Relaxed structures from a DFT study of the aqueous cleavage of the Si-N bond of Si(NHSiH3)2(NH2)-NH2 (a cluster model of silicon nitride) by HF with H3O⁺; 3 further explicit waters, its parts already together

They can include metastable forms and fragments. Learned potentials proposed many of the starting structures.

The reactants' complex (1 F, 22 H, 4 N, 4 O and 3 Si atoms, charge +1, singlet), relaxed in B3LYP-D4 in a continuum of water:
34
pbc="F F F"
N -0.37 0.474 -1.309
Si 0.382 0.73 0.307
N -0.589 1.831 1.125
Si -0.274 2.804 2.543
N 2.017 1.115 0.241
Si 2.827 2.66 0.126
N 0.295 -0.947 0.985
F 0.454 -1.673 -2.514
O -2.191 -2.115 0.419
O -1.5 -3.273 -1.901
O 1.96 -2.519 -0.588
O -3.107 0.2 -0.704
H -0.014 -0.405 -1.829
H -1.416 0.384 -1.231
H -1.552 1.891 0.781
H 1.133 2.559 2.933
H -0.475 4.24 2.24
H -1.182 2.416 3.649
H 2.647 0.308 0.188
H 1.779 3.704 0.171
H 3.769 2.834 1.257
H 3.584 2.755 -1.145
H 0.977 -1.594 0.496
H -0.655 -1.391 0.879
H -2.634 -2.722 1.03
H -0.73 -2.698 -2.175
H 0.526 -0.968 1.987
H -1.97 -2.645 -0.397
H -1.144 -4.172 -1.85
H -0.194 1.274 -1.931
H 2.861 -2.173 -0.679
H 1.477 -2.236 -1.415
H -3.726 0.023 -1.428
H -2.966 -0.671 -0.261

The products' complex (1 F, 22 H, 4 N, 4 O and 3 Si atoms, charge +1, singlet), relaxed in B3LYP-D4 in a continuum of water:
34
pbc="F F F"
N 1.19 -2.529 -0.078
Si 0.392 -0.765 -0.56
N 1.932 -0.217 -1.132
Si 2.292 1.346 -1.775
N -0.783 -1.565 -1.547
Si -1.998 -0.813 -2.52
N 0.29 2.189 1.836
F -0.304 0.778 -0.98
O 0.015 -0.478 1.055
O 0.692 -2.231 3.012
O -1.962 2.627 0.138
O -2.645 0.257 1.646
H 0.511 -3.164 0.353
H 1.563 -3.015 -0.9
H 2.728 -0.85 -1.089
H 2.039 2.45 -0.811
H 1.545 1.664 -3.02
H 3.743 1.354 -2.101
H -0.765 -2.581 -1.607
H -1.442 0.089 -3.563
H -2.734 -1.906 -3.21
H -2.984 -0.027 -1.735
H 0.211 2.354 2.844
H 0.267 1.16 1.631
H 1.167 2.592 1.491
H -1.742 -0.074 1.451
H -0.512 2.622 1.337
H 0.285 -1.121 1.755
H 1.512 -1.997 3.476
H 0.013 -2.238 3.705
H -2.324 3.364 -0.376
H -1.495 2.052 -0.5
H 1.965 -2.446 0.588
H -2.663 1.119 1.19

An intermediate (1 F, 22 H, 4 N, 4 O and 3 Si atoms, charge +1, singlet), relaxed in B3LYP-D4 in a continuum of water:
34
pbc="F F F"
N -0.719 0.228 -2.04
Si -0.886 0.304 -0.08
N 0.583 -0.816 0.018
Si 0.301 -2.608 -0.074
N -2.433 -0.429 -0.16
Si -3.661 -0.854 1.004
N -0.923 0.365 1.879
F 2.105 0.378 -1.82
O -0.512 1.898 -0.043
O 3.71 1.037 0.157
O 2.019 0.337 2.169
O 1.285 2.875 -1.791
H 0.262 0.384 -2.328
H -1.284 0.957 -2.488
H 1.257 -0.497 -0.74
H -0.549 -2.96 1.079
H 1.63 -3.246 -0.003
H -0.37 -2.863 -1.363
H -2.767 -0.612 -1.106
H -4.189 0.341 1.71
H -4.752 -1.517 0.255
H -3.116 -1.774 2.033
H -1.58 1.074 2.226
H 0.008 0.65 2.22
H 0.999 3.141 -2.678
H 2.721 0.613 1.523
H -1.14 -0.509 2.371
H 0.034 2.323 -0.757
H 4.515 0.5 0.11
H 3.164 0.764 -0.629
H 2.467 -0.215 2.828
H 1.709 1.985 -1.905
H -1.008 -0.66 -2.465
H 1.12 -0.595 0.891

An intermediate (1 F, 22 H, 4 N, 4 O and 3 Si atoms, charge +1, singlet), relaxed in B3LYP-D4 in a continuum of water:
34
pbc="F F F"
N 1.169 1.348 -0.516
Si -0.616 0.53 -0.434
N 0.193 -1.087 -1.228
Si -0.707 -2.624 -0.955
N -2.254 -0.173 -0.442
Si -3.446 0.012 -1.668
N -1.279 2.267 0.236
F -0.832 1.126 -2.023
O -0.173 0.036 1.161
O 3.666 -0.541 2.314
O 1.605 1.162 2.846
O 2.95 -0.975 -0.278
H 1.365 1.972 0.273
H 1.926 0.643 -0.498
H 0.281 -0.928 -2.24
H -1.833 -2.721 -1.898
H 0.265 -3.707 -1.253
H -1.111 -2.719 0.458
H -2.628 -0.49 0.451
H -4.669 -0.715 -1.23
H -3.019 -0.555 -2.973
H -3.843 1.427 -1.925
H -1.791 2.773 -0.493
H -0.583 2.922 0.606
H 3.263 -0.872 0.658
H -0.818 -0.501 1.64
H -1.945 2.101 0.996
H 0.897 0.762 2.276
H 1.244 1.162 3.745
H 3.581 -1.327 2.875
H 3.749 -1.065 -0.818
H 2.932 0.062 2.599
H 1.294 1.901 -1.367
H 1.167 -1.206 -0.897

An intermediate (1 F, 22 H, 4 N, 4 O and 3 Si atoms, charge +1, singlet), relaxed in B3LYP-D4 in a continuum of water:
34
pbc="F F F"
N 0.756 0.52 -1.599
Si -0.715 0.449 -0.269
N -1.742 1.43 -1.262
Si -1.68 1.977 -2.904
N -0.717 -1.281 -0.37
Si -1.704 -2.538 0.295
N -2.106 0.43 1.153
F 3.151 -0.754 -0.386
O 0.25 1.181 0.883
O 2.845 1.875 0.428
O 0.844 -0.581 2.898
O 2.378 -2.128 1.398
H 1.083 1.471 -1.799
H 1.584 0.015 -1.246
H -2.624 1.704 -0.827
H -2.985 2.603 -3.22
H -1.426 0.853 -3.845
H -0.596 2.971 -3.13
H -0.007 -1.674 -0.988
H -1.276 -3.817 -0.318
H -1.574 -2.639 1.773
H -3.147 -2.312 0.012
H -3.021 0.059 0.877
H -1.812 -0.078 1.994
H 1.792 -1.574 2
H 0.621 0.138 2.258
H 2.799 -1.373 0.394
H 1.818 -2.846 1.061
H 3.278 2.125 1.258
H 1.169 1.483 0.672
H 1.322 -0.147 3.622
H -2.277 1.391 1.47
H 0.533 0.086 -2.501
H 3.185 0.982 0.219

An intermediate (1 F, 22 H, 4 N, 4 O and 3 Si atoms, charge +1, singlet), relaxed in B3LYP-D4 in a continuum of water:
34
pbc="F F F"
N -1.437 0.391 1.475
Si -0.777 -0.031 -0.301
N -2.306 0.306 -1.011
Si -3.023 0.069 -2.578
N -0.215 -1.569 0.226
Si 0.565 -2.93 -0.52
N 0.055 -0.282 -2.095
F 0.654 0.764 3.229
O 0.353 1.284 -0.167
O 0.442 2.827 1.8
O 2.715 0.575 -0.254
O 2.655 -0.457 2.171
H -0.68 0.401 2.199
H -2.145 -0.284 1.784
H -3.01 0.63 -0.347
H -2.498 1.031 -3.583
H -4.483 0.26 -2.43
H -2.737 -1.295 -3.092
H -0.405 -1.765 1.21
H -0.192 -3.401 -1.709
H 0.632 -4.009 0.492
H 1.937 -2.598 -0.985
H 1.071 -0.429 -2.036
H -0.305 -1.054 -2.668
H 3.426 -0.313 2.74
H 3.339 1.316 -0.314
H 1.891 0.014 2.624
H 2.807 0.196 0.675
H 0.615 2.102 2.486
H 0.338 1.985 0.623
H 1.398 1.025 -0.262
H -0.044 0.567 -2.662
H -1.888 1.311 1.528
H 1.25 3.362 1.752

An intermediate (1 F, 22 H, 4 N, 4 O and 3 Si atoms, charge +1, singlet), relaxed in B3LYP-D4 in a continuum of water:
34
pbc="F F F"
N 0.321 -1.052 -1.106
Si -0.631 0.46 -0.591
N -1.248 1.424 -1.87
Si -2.781 1.237 -2.664
N -0.807 0.718 1.119
Si -2.292 0.42 1.995
N 1.049 1.477 -0.584
F -2.03 -0.533 -0.606
O 3.208 -1.049 -1.303
O 3.083 0.19 1.142
O 1.056 -1.115 2.446
O 0.093 -3.145 0.845
H 1.35 -0.967 -1.237
H -0.055 -1.398 -1.997
H -0.688 2.203 -2.212
H -3.933 1.386 -1.741
H -2.913 -0.071 -3.354
H -2.86 2.313 -3.686
H -0.251 1.472 1.525
H -3.484 1.035 1.362
H -2.533 -1.032 2.164
H -2.107 1.029 3.337
H 3.324 -0.611 -0.428
H 0.885 2.457 -0.331
H 0.178 -1.833 -0.426
H 3.597 -0.435 -1.944
H 1.503 1.496 -1.504
H 0.388 -0.493 2.074
H 1.76 1.119 0.079
H 3.787 0.557 1.698
H 2.479 -0.305 1.745
H 0.953 -1.067 3.409
H 0.424 -2.551 1.558
H -0.826 -3.336 1.086

An intermediate (1 F, 22 H, 4 N, 4 O and 3 Si atoms, charge +1, singlet), relaxed in B3LYP-D4 in a continuum of water:
34
pbc="F F F"
N 1.136 1.353 -0.603
Si 0.081 0.909 0.726
N -0.838 2.092 1.591
Si -2.376 2.747 1.149
N -0.004 -0.796 1.211
Si -1.549 -1.631 1.292
N 1.632 1.167 1.954
F -1.255 0.632 -0.366
O -1.268 -0.559 -2.829
O 1.478 -2.315 -0.481
O 3.065 -0.497 -1.25
O -0.034 -2.924 -2.435
H 1.775 2.128 -0.423
H 0.65 1.549 -1.478
H -0.422 2.521 2.416
H -3.483 1.759 1.203
H -2.38 3.343 -0.213
H -2.68 3.828 2.124
H 0.565 -1.031 2.027
H -1.347 -2.798 2.187
H -1.956 -2.123 -0.043
H -2.634 -0.79 1.85
H 1.993 2.127 1.93
H 2.422 0.558 1.714
H -1.298 -0.123 -1.951
H -0.518 -2.077 -2.639
H 1.404 0.973 2.935
H -2.195 -0.637 -3.104
H 2.191 -1.658 -0.846
H 0.898 -1.742 0.143
H 3.216 -0.475 -2.207
H 2.378 0.219 -1.063
H 0.883 -2.589 -1.284
H 0.471 -3.138 -3.235
